Relaxed structures from a DFT study of the reaction MoO2Cl2* → MoOCl2* + O* on Mo(110) precovered with 6.2 O per nm²

They can include metastable forms and reference structures, such as a clean host or a free molecule. Learned potentials proposed many of the starting structures, and made any amorphous part.

A slab (Mo64O7), relaxed in rev-vdW-DF2 with the first 32 atoms held:
71
Lattice="10.9074 0 0 -3.6358 10.2836 0 0 0 22.5" pbc="T T F"
Mo 0 0 6
Mo 2.727 0 6
Mo 5.454 0 6
Mo 8.181 0 6
Mo -0.909 2.571 6
Mo 1.818 2.571 6
Mo 4.545 2.571 6
Mo 7.272 2.571 6
Mo -1.818 5.142 6
Mo 0.909 5.142 6
Mo 3.636 5.142 6
Mo 6.363 5.142 6
Mo -2.727 7.713 6
Mo 0 7.713 6
Mo 2.727 7.713 6
Mo 5.454 7.713 6
Mo 0.909 1.285 8.226
Mo 3.636 1.285 8.226
Mo 6.363 1.285 8.226
Mo 9.089 1.285 8.226
Mo 0 3.856 8.226
Mo 2.727 3.856 8.226
Mo 5.454 3.856 8.226
Mo 8.181 3.856 8.226
Mo -0.909 6.427 8.226
Mo 1.818 6.427 8.226
Mo 4.545 6.427 8.226
Mo 7.272 6.427 8.226
Mo -1.818 8.998 8.226
Mo 0.909 8.998 8.226
Mo 3.636 8.998 8.226
Mo 6.363 8.998 8.226
Mo -0.892 2.576 10.436
Mo 1.841 2.555 10.449
Mo -2.699 7.705 10.432
Mo 0.003 7.701 10.43
Mo 5.499 7.686 10.448
Mo 0.011 0.001 10.496
Mo 4.547 2.566 10.479
Mo 7.283 2.572 10.451
Mo -1.821 5.149 10.472
Mo 0.92 5.132 10.461
Mo 3.662 5.121 10.512
Mo 6.379 5.142 10.48
Mo 2.743 7.694 10.466
Mo -0.901 10.276 10.477
Mo 1.816 10.281 10.491
Mo 4.555 10.277 10.492
Mo 8.236 3.75 12.58
Mo 0.012 3.828 12.573
Mo -0.882 6.423 12.598
Mo 1.789 6.475 12.611
Mo -1.645 8.929 12.644
Mo 3.822 8.919 12.641
Mo 6.362 1.232 12.688
Mo 0.87 1.309 12.704
Mo 9.048 1.28 12.707
Mo 5.549 3.702 12.713
Mo 2.669 3.883 12.711
Mo 4.544 6.428 12.713
Mo 7.288 6.412 12.708
Mo 6.508 8.889 12.651
Mo 1.01 8.976 12.663
Mo 3.609 1.325 12.76
O 10.414 0.229 13.807
O 2.2 0.282 13.839
O 5.988 5.42 13.842
O 3.092 5.568 13.839
O 7.714 0.243 13.853
O 5.001 0.266 13.869
O 4.031 2.974 13.895
